Relaxed point defects in Ba3Ta2O8 (R-3m)

Each is one defect in a periodic cell, named by the atoms that it adds and removes. Nearby atoms may have rearranged, and its site needn't be the most stable one. Unless it was free, the lattice is the bulk crystal's, which may come from another functional.

One O vacancy (Ba12O31Ta8, charge +1, atomic moments summing to 0.4 μB), loosely relaxed in r2SCAN:
51
Lattice="-6.0735 -3.5065 7.1148 0 7.0131 7.1148 -6.0735 3.5065 -7.1148" pbc="T T T"
O -7.573 2.63 -4.914
O -4.577 2.651 -4.923
O -6.082 5.271 -4.894
Ba -6.074 3.518 -2.822
Ta -9.127 1.747 -1.51
Ta -3.027 1.75 -1.505
Ta -6.069 7.033 -1.509
O -9.26 1.645 0.323
O -2.839 1.652 0.324
O -6.084 7.063 0.332
Ta -6.069 3.504 1.483
O -6.102 1.77 2.03
O -4.543 4.319 2.05
O -7.553 4.39 2.058
O -7.613 -0.893 2.203
O -4.533 -0.851 2.198
O -10.618 4.377 2.199
O -1.484 4.426 2.191
O -9.123 7.037 2.213
O -3.093 7.03 2.224
Ba -9.151 1.728 2.872
Ba -2.991 1.728 2.873
Ba -6.075 7.078 2.886
Ba -6.085 -0.018 4.25
Ba -9.113 5.272 4.259
Ba -3.013 5.26 4.256
O -6.025 5.243 4.849
O -4.571 2.585 4.863
O -7.593 2.652 4.851
O -10.654 2.577 5.02
O -1.519 2.649 5.006
O -7.614 7.84 5.037
O -9.134 0.018 5.055
O -2.895 0.013 5.06
O -4.623 7.971 5.072
Ta -6.066 3.497 5.468
O -6.05 0.062 6.844
O -3.119 5.194 6.848
O -9.035 5.162 6.851
Ba -6.091 -3.44 7.124
Ba -8.936 1.896 7.106
Ba -3.192 1.885 7.108
Ba -6.09 6.779 7.106
O -6.078 3.506 7.319
Ta -6.063 0.006 8.691
Ta -9.136 5.262 8.695
Ta -3.028 5.272 8.693
Ba -6.07 3.501 9.972
O -7.636 4.373 12.001
O -4.585 4.469 12.017
O -6.036 1.763 12.073

One O vacancy (Ba12O31Ta8, charge +2), loosely relaxed in r2SCAN:
51
Lattice="-6.0735 -3.5065 7.1148 0 7.0131 7.1148 -6.0735 3.5065 -7.1148" pbc="T T T"
Ba -5.775 3.337 -3.172
O -7.329 1.428 -2.108
O -4.889 5.637 -2.108
Ta -2.908 1.655 -1.722
Ta -8.829 2.185 -1.355
O -10.083 0.824 -1.301
Ta -6.298 6.543 -1.341
O -5.721 8.293 -1.196
Ba -0.123 0.091 0.015
O -2.963 1.603 0.123
O -8.206 3.007 0.271
O -6.726 5.543 0.251
Ta -6.553 3.77 1.45
O -6.226 1.974 1.867
O -4.854 4.418 1.891
O -7.457 -0.968 2.143
O -4.489 -0.718 2.141
O -11.874 1.753 2.099
O -1.714 4.144 2.095
O -2.887 6.959 2.137
O -7.448 9.474 2.095
O -9.241 7.103 2.343
O -10.856 4.565 2.383
Ba -3.344 1.924 2.688
Ba -9.123 1.859 2.836
O -7.627 4.372 2.78
Ba -6.203 6.952 2.833
Ba -6.109 0.244 4.248
Ba -3.231 5.18 4.21
Ba -9.448 5.446 4.525
O -9.007 -0.087 4.818
O -3.356 0.099 4.768
O -4.875 2.818 4.786
O -1.743 2.887 4.757
O -4.452 7.861 4.759
O -7.732 2.538 4.973
O -6.087 5.437 4.962
Ta -6.349 3.672 5.539
O -8.36 4.827 6.735
O -5.909 0.149 6.89
O -3.073 5.064 6.869
Ba -3.543 2.042 7.035
Ba -9.031 1.634 7.09
Ba -5.881 7.013 7.085
O -5.917 3.437 7.334
Ta -8.886 5.141 8.504
Ta -6.106 0.01 8.723
Ta -3.025 5.286 8.703
O -10.452 6.08 8.877
Ba -6.031 3.62 9.865
O -7.448 4.256 11.965

One O vacancy (Ba12O31Ta8, charge +1, atomic moments summing to 0.4 μB), loosely relaxed in HSE06:
51
Lattice="-6.0735 -3.5065 7.1148 0 7.0131 7.1148 -6.0735 3.5065 -7.1148" pbc="T T T"
O -7.581 2.621 -4.925
O -4.567 2.645 -4.935
O -6.083 5.284 -4.905
Ba -6.072 3.523 -2.859
O -8.952 3.515 -2.046
Ta -9.125 1.748 -1.505
Ta -3.031 1.75 -1.502
Ta -6.07 7.032 -1.504
O -9.246 1.651 0.322
O -2.854 1.657 0.321
O -6.086 7.047 0.33
Ta -6.065 3.507 1.496
O -6.102 1.773 2.021
O -4.538 4.314 2.044
O -7.55 4.387 2.05
O -7.615 -0.897 2.201
O -4.531 -0.849 2.199
O -10.618 4.379 2.197
O -1.476 4.432 2.189
O -9.127 7.039 2.213
O -3.095 7.03 2.222
Ba -9.169 1.722 2.874
Ba -2.976 1.719 2.873
Ba -6.074 7.085 2.884
Ba -6.087 -0.026 4.261
Ba -9.115 5.271 4.266
Ba -3.01 5.261 4.264
O -7.59 2.655 4.848
O -6.021 5.236 4.847
O -4.579 2.584 4.859
O -10.666 2.571 5.026
O -1.515 2.652 5.008
O -7.618 7.844 5.04
O -9.14 0.013 5.061
O -4.628 7.985 5.078
Ta -6.066 3.496 5.47
O -6.047 0.063 6.85
O -9.038 5.159 6.856
O -3.118 5.193 6.854
Ba -6.094 -3.43 7.126
Ba -8.934 1.9 7.102
Ba -3.195 1.892 7.104
Ba -6.091 6.771 7.102
O -6.079 3.506 7.313
Ta -6.06 0.014 8.689
Ta -9.131 5.256 8.693
Ta -3.036 5.269 8.691
Ba -6.07 3.502 9.976
O -7.647 4.371 12.008
O -4.58 4.477 12.027
O -6.03 1.76 12.088

One O vacancy (Ba12O31Ta8), loosely relaxed in HSE06:
51
Lattice="-6.0735 -3.5065 7.1148 0 7.0131 7.1148 -6.0735 3.5065 -7.1148" pbc="T T T"
Ba -6.075 3.518 -7.088
O -7.59 2.632 -4.854
O -4.556 2.633 -4.856
O -6.073 5.265 -4.855
Ba -6.07 3.509 -2.704
Ta -9.173 1.719 -1.498
Ta -2.974 1.718 -1.497
Ta -6.072 7.086 -1.501
O -9.429 1.568 0.317
O -2.715 1.56 0.317
O -6.073 7.361 0.317
Ta -6.071 3.509 1.605
O -6.077 1.726 2.033
O -7.614 4.403 2.03
O -4.526 4.393 2.044
O -7.615 -0.885 2.158
O -4.533 -0.884 2.157
O -10.646 4.373 2.158
O -1.497 4.376 2.159
O -9.104 7.039 2.162
O -3.046 7.038 2.16
Ba -9.184 1.709 2.867
Ba -2.96 1.71 2.869
Ba -6.073 7.103 2.87
Ba -6.072 -0.019 4.226
Ba -9.125 5.269 4.227
Ba -3.018 5.27 4.227
O -7.593 2.63 4.851
O -4.552 2.629 4.856
O -6.073 5.263 4.862
O -9.112 -0.017 5.064
O -3.036 -0.017 5.061
O -10.645 2.64 5.052
O -1.498 2.638 5.051
O -7.61 7.9 5.058
O -4.538 7.901 5.058
Ta -6.073 3.505 5.439
O -6.075 -0.033 6.828
O -9.137 5.268 6.829
O -3.01 5.264 6.831
Ba -8.986 1.833 7.1
Ba -3.158 1.836 7.102
Ba -6.074 6.871 7.101
O -6.076 3.499 7.279
Ta -6.072 -0.033 8.669
Ta -9.145 5.279 8.67
Ta -3.002 5.28 8.672
Ba -6.074 3.506 9.909
O -6.073 1.753 11.967
O -7.597 4.389 11.957
O -4.553 4.39 11.959

One O vacancy (Ba12O31Ta8, charge -1, atomic moments summing to 0.3 μB), loosely relaxed in HSE06:
51
Lattice="-6.0735 -3.5065 7.1148 0 7.0131 7.1148 -6.0735 3.5065 -7.1148" pbc="T T T"
O -7.596 2.717 -4.854
O -4.519 2.724 -4.85
O -6.056 5.367 -4.751
Ba -6.073 3.508 -2.606
O -8.938 3.477 -2
O -3.21 3.458 -1.995
Ta -9.113 1.695 -1.486
Ta -3.027 1.676 -1.478
Ta -6.074 7.212 -1.472
Ba -3.093 5.309 -0.011
O -2.701 1.448 0.322
O -9.416 1.472 0.317
O -6.035 7.776 0.296
Ta -6.092 3.374 1.552
O -6.141 1.604 2.063
O -7.702 4.137 2.069
O -4.477 4.105 2.091
O -10.676 4.52 2.085
O -1.513 4.461 2.066
O -3.229 7.032 2.107
O -8.933 7.056 2.127
O -7.603 -1.009 2.2
O -4.525 -0.953 2.191
Ba -6.07 7.13 2.808
Ba -9.174 1.727 2.872
Ba -2.956 1.75 2.874
Ba -6.071 -0.056 4.248
Ba -9.104 5.254 4.211
Ba -3.024 5.26 4.214
O -6.096 5.161 4.753
O -7.583 2.496 4.949
O -4.588 2.492 4.925
O -10.592 2.886 5.012
O -1.562 2.878 5.027
O -7.612 7.803 5.025
O -4.51 7.755 5.03
Ta -6.081 3.446 5.455
O -6.051 -0.208 6.846
O -9.046 5.343 6.816
O -3.062 5.312 6.819
Ba -3.014 1.829 7.105
Ba -6.09 6.785 7.096
Ba -6.066 -3.391 7.159
O -6.057 3.621 7.284
Ta -6.072 0.022 8.67
Ta -9.171 5.288 8.653
Ta -2.965 5.307 8.658
Ba -6.058 3.555 9.888
O -6.098 1.838 11.91
O -7.61 4.466 11.934
O -4.527 4.467 11.933

One O vacancy (Ba12O31Ta8, charge -2), loosely relaxed in HSE06:
51
Lattice="-6.0735 -3.5065 7.1148 0 7.0131 7.1148 -6.0735 3.5065 -7.1148" pbc="T T T"
O -7.606 2.721 -4.846
O -4.501 2.733 -4.845
O -6.049 5.382 -4.754
Ba -6.073 3.489 -2.513
O -3.2 3.449 -1.991
O -8.936 3.467 -1.99
Ta -9.11 1.683 -1.484
Ta -3.032 1.665 -1.467
Ta -6.078 7.193 -1.433
Ba -9.021 5.341 -0.01
Ba -3.155 5.306 -0.012
O -9.429 1.427 0.313
O -2.669 1.401 0.324
O -6.018 7.92 0.287
Ta -6.091 3.371 1.51
O -1.518 4.466 2.04
O -6.153 1.602 2.085
O -4.459 4.035 2.104
O -7.736 4.054 2.069
O -10.678 4.534 2.065
O -3.228 7.035 2.098
O -8.93 7.061 2.131
O -7.598 -1.011 2.205
O -4.523 -0.942 2.207
Ba -6.065 7.142 2.75
Ba -9.172 1.734 2.868
Ba -2.95 1.756 2.876
Ba -6.08 -0.04 4.247
Ba -9.099 5.233 4.207
Ba -3.017 5.247 4.219
O -6.099 5.151 4.749
O -4.595 2.485 4.941
O -7.585 2.496 4.964
O -10.572 2.95 4.991
O -1.593 2.947 4.994
O -4.487 7.722 5.006
O -7.628 7.777 5.003
Ta -6.083 3.446 5.475
O -6.044 -0.24 6.838
O -3.089 5.313 6.825
O -9.024 5.355 6.811
Ba -6.087 6.845 7.107
Ba -6.071 -3.386 7.155
O -6.064 3.622 7.302
Ta -9.164 5.293 8.646
Ta -6.072 0.029 8.658
Ta -2.971 5.314 8.661
Ba -6.06 3.541 9.896
O -6.119 1.823 11.902
O -7.613 4.475 11.932
O -4.53 4.474 11.929

One O vacancy (Ba12O31Ta8, charge -3, atomic moments summing to 0.4 μB), loosely relaxed in HSE06:
51
Lattice="-6.0735 -3.5065 7.1148 0 7.0131 7.1148 -6.0735 3.5065 -7.1148" pbc="T T T"
O -7.609 2.675 -4.834
O -4.495 2.686 -4.838
O -6.056 5.364 -4.775
Ba -6.075 3.5 -2.42
Ta -9.144 1.703 -1.458
Ta -3.005 1.692 -1.446
Ta -6.078 7.129 -1.429
Ba -9.021 5.241 -0.009
Ba -3.165 5.213 -0.009
O -9.646 1.474 0.316
O -2.472 1.465 0.321
O -6 7.845 0.292
Ta -6.093 3.4 1.433
O -6.148 1.648 2.097
O -4.528 4.14 2.147
O -7.668 4.153 2.127
O -1.52 4.443 2.069
O -10.679 4.506 2.096
O -8.964 7.032 2.093
O -3.185 7.008 2.07
O -7.584 -1.007 2.185
O -4.535 -0.94 2.176
Ba -9.166 1.732 2.849
Ba -2.969 1.759 2.85
Ba -6.062 7.124 2.777
Ba -6.075 -0.019 4.243
Ba -9.096 5.268 4.219
Ba -3.013 5.274 4.23
O -6.097 5.198 4.798
O -4.59 2.55 4.942
O -9.049 -0.066 5.014
O -3.097 -0.055 5.009
O -7.59 2.559 4.975
O -10.578 2.879 4.992
O -1.594 2.875 5.003
O -4.45 7.727 4.995
O -7.68 7.766 4.991
Ta -6.081 3.487 5.5
O -6.05 -0.128 6.826
O -9.048 5.392 6.811
O -3.025 5.366 6.823
Ba -6.087 6.929 7.098
Ba -6.068 -3.427 7.155
O -6.047 3.649 7.329
Ta -9.151 5.275 8.644
Ta -6.075 0.017 8.658
Ta -2.978 5.297 8.658
Ba -6.063 3.53 9.913
O -6.128 1.758 11.905
O -7.635 4.391 11.934
O -4.512 4.392 11.929

One O vacancy (Ba12O31Ta8, charge -4), loosely relaxed in HSE06:
51
Lattice="-6.0735 -3.5065 7.1148 0 7.0131 7.1148 -6.0735 3.5065 -7.1148" pbc="T T T"
O -7.63 2.601 -4.812
O -4.521 2.6 -4.821
O -6.076 5.294 -4.829
Ba -6.065 3.484 -2.352
Ta -9.166 1.722 -1.422
Ta -2.987 1.727 -1.422
Ta -6.074 7.045 -1.427
Ba -6.071 0.107 -0.023
Ba -9.04 5.212 -0.011
Ba -3.089 5.219 -0.019
Ba -6.078 10.499 0.014
O -9.818 1.424 0.303
O -2.351 1.433 0.309
O -6.077 7.721 0.311
Ta -6.059 3.526 1.392
O -4.553 -0.867 2.129
O -7.602 -0.85 2.123
O -6.039 1.8 2.147
O -10.632 4.361 2.11
O -7.539 4.415 2.149
O -4.577 4.407 2.146
O -1.502 4.376 2.119
O -9.145 7.017 2.097
O -2.993 7.023 2.099
Ba -9.181 1.73 2.79
Ba -2.987 1.74 2.803
Ba -6.074 7.047 2.821
Ba -6.074 0.018 4.226
Ba -9.13 5.286 4.238
Ba -3.012 5.292 4.243
O -7.584 2.632 4.901
O -4.56 2.633 4.918
O -6.071 5.252 4.937
O -8.912 -0.062 4.976
O -3.24 -0.064 4.981
O -10.571 2.808 4.981
O -1.576 2.807 4.981
O -7.735 7.742 4.972
O -4.415 7.747 4.968
Ta -6.075 3.502 5.522
O -6.089 -0.024 6.8
O -9.165 5.306 6.823
O -2.983 5.319 6.83
O -6.089 3.481 7.358
Ta -6.074 -0.039 8.638
Ta -9.126 5.281 8.658
Ta -3.021 5.278 8.665
Ba -6.074 3.501 9.937
O -6.074 1.699 11.932
O -7.654 4.34 11.922
O -4.496 4.339 11.916

One O vacancy (Ba12O31Ta8, charge +2), loosely relaxed in HSE06:
51
Lattice="-6.0735 -3.5065 7.1148 0 7.0131 7.1148 -6.0735 3.5065 -7.1148" pbc="T T T"
Ba -5.768 3.331 -3.201
O -7.325 1.447 -2.103
O -4.901 5.622 -2.106
Ta -2.901 1.649 -1.717
Ta -8.825 2.193 -1.355
O -10.075 0.838 -1.306
Ta -6.303 6.527 -1.342
O -5.724 8.267 -1.184
Ba -0.097 0.072 0.009
O -2.952 1.599 0.119
O -6.732 5.537 0.245
O -8.213 3.005 0.274
Ta -6.563 3.774 1.455
O -6.233 1.984 1.86
O -4.868 4.421 1.881
O -7.463 -0.963 2.139
O -4.487 -0.727 2.139
O -11.873 1.76 2.088
O -1.71 4.147 2.091
O -2.892 6.964 2.129
O -7.453 9.475 2.083
O -9.244 7.107 2.339
Ba -3.344 1.927 2.682
O -7.633 4.373 2.776
Ba -9.119 1.869 2.856
Ba -6.216 6.942 2.854
Ba -3.232 5.176 4.215
Ba -6.104 0.25 4.252
Ba -9.441 5.441 4.53
O -8.996 -0.097 4.83
O -3.35 0.099 4.769
O -4.874 2.818 4.793
O -1.739 2.886 4.754
O -4.44 7.859 4.764
O -7.729 2.548 4.985
O -6.089 5.431 4.974
Ta -6.341 3.67 5.544
O -8.368 4.837 6.738
O -5.912 0.147 6.897
O -3.075 5.072 6.874
Ba -3.545 2.043 7.035
Ba -9.033 1.631 7.092
Ba -5.877 7.015 7.086
O -5.919 3.437 7.331
Ta -8.881 5.142 8.503
Ta -6.107 0.014 8.722
Ta -3.026 5.284 8.7
O -10.441 6.077 8.875
O -4.796 1.064 9.502
Ba -6.05 3.63 9.839
O -7.442 4.258 11.966

One interstitial F atom (Ba12FO32Ta8, charge -1), loosely relaxed in r2SCAN:
53
Lattice="-6.0735 -3.5065 7.1148 0 7.0131 7.1148 -6.0735 3.5065 -7.1148" pbc="T T T"
O -7.542 2.514 -4.912
O -4.397 2.719 -4.926
O -6.105 5.249 -4.941
Ba -6.048 3.459 -2.873
O -8.83 3.529 -2.157
Ta -2.97 1.744 -1.625
Ta -9.138 1.774 -1.633
Ta -6.071 7.062 -1.644
O -5.933 3.467 -0.254
Ba -9.021 5.334 -0.063
Ba -3.164 5.075 0.003
O -9.391 1.76 0.193
O -2.991 1.841 0.221
O -6.105 7.04 0.199
Ta -6.105 3.42 1.583
O -10.674 4.403 1.922
O -4.339 -0.649 1.999
O -6.446 1.663 2.079
O -1.525 4.352 2.135
O -7.531 4.492 2.074
O -3.451 6.935 2.067
O -8.957 7.062 2.085
O -4.509 4.038 2.299
Ba -9.212 1.694 2.75
Ba -3.009 1.707 2.839
Ba -6.171 7 2.806
Ba -6.11 -0.081 4.146
Ba -9.079 5.254 4.19
Ba -3 5.321 4.224
F -7.662 2.857 4.682
O -8.97 -0.023 4.832
O -10.746 2.473 4.882
O -1.628 2.864 4.886
O -4.557 7.962 4.914
O -6.175 5.182 4.979
O -7.657 7.77 5.009
O -4.933 2.254 5.078
Ta -5.972 3.575 5.915
O -6.335 -0.229 6.731
O -9.551 5.355 6.722
O -2.363 5.644 6.711
Ba -12.095 6.964 7.013
Ba -6.003 7.033 7.054
O -4.668 4.178 7.176
O -7.204 3.191 7.282
Ta -9.186 5.14 8.519
Ta -2.952 5.282 8.45
Ta -6.137 -0.057 8.553
O -7.51 5.812 9.022
Ba -5.97 3.476 9.644
O -4.601 4.606 11.809
O -5.855 1.752 11.876
O -7.613 4.318 11.877

One interstitial F atom (Ba12FO32Ta8, atomic moments summing to 0.9 μB), loosely relaxed in r2SCAN:
53
Lattice="-6.0735 -3.5065 7.1148 0 7.0131 7.1148 -6.0735 3.5065 -7.1148" pbc="T T T"
O -7.57 2.503 -5.022
O -6.098 5.244 -4.951
O -4.419 2.745 -4.936
Ba -6.076 3.47 -2.892
O -8.862 3.503 -2.196
Ta -3.006 1.739 -1.637
Ta -9.134 1.756 -1.63
Ta -6.075 7.04 -1.641
O -6.045 3.472 -0.284
Ba -6.013 0.063 -0.062
Ba -8.959 5.268 -0.057
Ba -3.093 5.097 -0.014
O -9.328 1.754 0.203
O -3.087 1.796 0.206
O -6.205 7.018 0.197
Ta -6.102 3.441 1.559
O -10.631 4.366 1.956
O -3.41 6.956 2.031
O -4.402 -0.685 2.098
O -6.397 1.691 2.106
O -1.501 4.368 2.125
O -7.512 4.506 2.116
O -4.485 4.082 2.208
O -9.085 7.047 2.157
Ba -9.196 1.702 2.761
Ba -3.02 1.716 2.815
Ba -6.158 7.013 2.795
Ba -3.017 5.311 4.119
Ba -6.114 -0.067 4.169
Ba -9.106 5.246 4.192
O -8.95 -0.022 4.843
F -7.582 2.826 4.76
O -10.685 2.523 4.91
O -1.586 2.784 4.851
O -6.091 5.189 4.917
O -4.592 7.99 4.87
O -4.812 2.318 5.035
O -7.664 7.754 4.975
Ta -5.927 3.578 5.822
O -6.294 -0.228 6.742
O -9.488 5.378 6.731
O -2.666 5.541 6.679
Ba -12.047 7.011 7.008
O -4.624 4.274 7.149
O -7.008 3.192 7.31
Ta -9.174 5.186 8.541
Ta -3.053 5.25 8.531
Ta -6.107 -0.054 8.565
O -7.506 5.842 9.068
Ba -6.017 3.472 9.761
O -5.923 1.755 11.922
O -7.645 4.263 11.929
O -4.62 4.562 11.875

One interstitial F atom (Ba12FO32Ta8, charge +2, atomic moments summing to 0.9 μB), loosely relaxed in r2SCAN:
53
Lattice="-6.0735 -3.5065 7.1148 0 7.0131 7.1148 -6.0735 3.5065 -7.1148" pbc="T T T"
Ba -6.003 3.376 -2.929
O -4.796 5.767 -2.222
Ta -9.089 1.748 -1.565
Ta -3.007 1.757 -1.583
Ta -6.067 6.954 -1.552
F -6.744 3.827 -0.385
O -4.602 2.645 -0.086
O -9.463 1.735 0.245
O -5.802 7.003 0.269
O -3.41 2.032 0.397
Ta -6.102 3.503 1.47
O -0.31 1.689 2.134
O -6.323 1.817 2.133
O -10.666 4.212 2.11
O -3.001 6.999 2.124
O -7.428 9.467 2.101
O -7.421 -1.023 2.17
O -10.452 -0.764 2.186
O -4.605 4.29 2.179
O -7.503 4.466 2.164
O -4.366 -0.627 2.318
O -1.522 4.414 2.307
Ba -9.137 1.79 2.821
Ba -6.122 6.973 2.803
Ba -3.029 1.822 3.076
Ba -9.165 5.317 4.209
Ba -6.078 0.004 4.272
Ba -3.109 5.32 4.296
O -4.415 7.917 4.74
O -8.913 -0.098 4.794
O -7.791 2.828 4.946
O -11.853 5.17 4.931
O -5.937 5.253 4.883
O -3.014 0.004 4.977
O -4.761 2.449 4.989
O -7.466 7.968 5.086
O -1.737 2.937 5.152
Ta -6.172 3.53 5.528
O -9.041 5.399 6.823
O -6.519 0.074 6.856
O -3.259 5.75 6.861
Ba -3.178 1.705 7.131
Ba -9.045 1.816 7.124
Ba -6.002 6.807 7.12
Ba -11.849 6.906 7.096
O -6.166 3.649 7.369
Ta -6.206 -0.057 8.681
Ta -9.011 5.263 8.665
Ta -3.023 5.377 8.665
O -3.154 3.567 9.104
Ba -6.108 3.442 9.967
O -4.428 4.334 11.892
O -7.57 4.32 12.219

One interstitial F atom (Ba12FO32Ta8, charge +3), loosely relaxed in r2SCAN:
53
Lattice="-6.0735 -3.5065 7.1148 0 7.0131 7.1148 -6.0735 3.5065 -7.1148" pbc="T T T"
Ba -6.027 3.075 -2.769
O -7.117 5.386 -2.07
O -3.148 3.271 -1.968
Ta -5.95 6.854 -1.955
Ta -3.232 1.536 -1.321
Ta -9.339 1.569 -1.265
O -6.288 7.358 -0.196
Ba -8.87 5.363 -0.088
O -4.981 2.399 0.008
O -10.902 2.026 0.21
F -8.192 1.787 0.432
O -2.051 1.812 0.524
Ta -5.691 3.291 1.56
O -7.281 4.234 1.606
O -1.413 3.772 1.748
O -4.46 4.582 2.041
O -4.797 9.289 2.099
O -4.671 -0.847 2.338
O -1.711 -0.667 2.252
O -7.83 -0.544 2.332
Ba -6.224 6.918 2.479
O -5.797 2.05 2.921
O -11.434 2.044 3.056
Ba -3.045 1.565 3.213
Ba -8.638 1.875 3.151
Ba -3.048 5.557 4.112
O -0.426 4.847 4.192
Ba -9.113 5.542 4.175
Ba -6.188 -0.375 4.523
O -6.502 5.021 4.572
O -4.58 7.748 4.789
O -7.83 7.961 4.944
O -4.033 3.233 5.039
O -10.138 3.227 5.112
O -3.412 -0.209 5.237
O -6.96 2.042 5.512
Ta -5.826 3.539 5.474
O -9.183 6.187 6.838
O -3.209 6.484 6.872
Ba -0.136 6.624 6.906
Ba -6.247 6.874 6.945
Ba -9.108 1.813 7.015
O -5.712 4.188 7.201
O -7.498 -0.411 7.521
Ta -9.153 5.496 8.591
Ta -3.175 5.574 8.567
Ta -5.581 -0.433 8.698
O -8.691 3.693 8.813
O -4.51 1.008 8.945
O -2.95 3.738 8.873
Ba -6.03 3.538 9.684
O -4.607 4.18 12.005
O -7.786 4.381 12.049
